Relaxed structures: In0.125Ga0.875As/In0.75Al0.25As0.3125P0.6875 on InP(001)

Each layer is strained to the substrate's lattice, and an alloy is one quasirandom cell.

A superlattice of the two layers (Al6As33Ga20In22P15), relaxed in r2SCAN:
96
Lattice="8.3226 0 0 0 8.3226 0 0 0 33.9621" pbc="T T T"
Ga 0.027 4.178 0.71
Ga 4.133 4.197 0.7
In 0.039 8.302 0.687
Ga 4.117 8.272 0.668
As 6.238 4.264 2.012
As 2.085 4.174 2.118
As 6.139 8.212 2.055
As 2.178 8.307 2.182
Ga 2.108 2.092 3.498
In 6.22 2.087 3.462
Ga 2.097 6.227 3.516
Ga 6.222 6.23 3.484
As 0.086 2.075 4.906
As 4.078 2.086 4.949
As 4.166 6.23 4.881
As 8.316 6.244 4.851
Ga 0.014 4.171 6.237
Ga 4.149 4.173 6.248
Ga 0.014 8.31 6.245
Ga 4.147 8.306 6.256
As 6.244 0 7.601
As 2.092 4.174 7.6
As 6.23 4.159 7.577
As 2.078 8.31 7.624
Ga 6.227 6.227 8.95
Ga 2.095 2.094 8.957
Ga 6.228 2.094 8.95
Ga 2.094 6.229 8.959
As 4.164 2.075 10.347
As 8.32 2.166 10.271
As 0.007 6.158 10.257
As 4.151 6.248 10.336
Ga 0.015 4.172 11.686
Ga 4.15 4.169 11.695
In 0.011 8.316 11.723
Ga 4.153 8.315 11.728
As 6.247 4.235 13.016
As 2.08 4.153 13.083
As 6.15 8.246 13.146
As 2.173 0.016 13.192
Ga 2.096 2.113 14.527
Ga 2.099 6.217 14.472
Ga 6.225 6.199 14.487
In 6.24 2.122 14.565
As 0.012 6.215 15.811
As 4.151 6.195 15.836
As 0.12 2.115 15.987
As 4.052 2.124 15.987
In 0.034 8.265 17.432
In 4.132 8.275 17.413
In 0.075 4.232 17.539
In 4.095 4.213 17.528
As 6.228 4.255 19.025
As 2.093 8.22 19.027
As 6.235 8.227 18.951
P 2.104 4.266 19.101
In 6.224 2.053 20.448
Al 2.149 6.225 20.432
Al 6.179 6.268 20.413
In 2.106 2.094 20.481
As 8.318 6.242 21.667
P 4.171 6.346 21.757
P 8.306 2.086 21.882
P 4.185 1.983 21.967
In 4.191 4.222 23.233
Al 4.181 8.271 23.228
In 8.29 4.189 23.284
In 8.301 8.301 23.275
P 2.197 8.302 24.557
P 2.095 4.173 24.66
P 6.124 8.205 24.659
P 6.224 4.276 24.764
In 2.144 2.048 26.046
In 6.183 2.058 26.059
In 2.098 6.269 26.077
Al 6.217 6.263 26.078
P 4.262 6.255 27.44
P 8.218 6.267 27.404
As 0.006 2.069 27.555
P 4.158 2.073 27.577
In 4.147 4.209 28.946
In 0.011 4.265 28.995
In 8.296 8.232 29.018
In 4.185 8.281 28.98
P 2.108 4.278 30.46
As 6.21 4.261 30.525
As 2.095 8.22 30.54
As 6.225 8.226 30.605
In 2.1 2.156 31.91
Al 2.152 6.171 31.882
In 6.222 2.112 32.008
Al 6.162 6.211 31.982
As 0.031 6.126 33.172
P 4.12 6.217 33.283
P 0.025 2.195 33.385
P 4.133 2.089 33.463
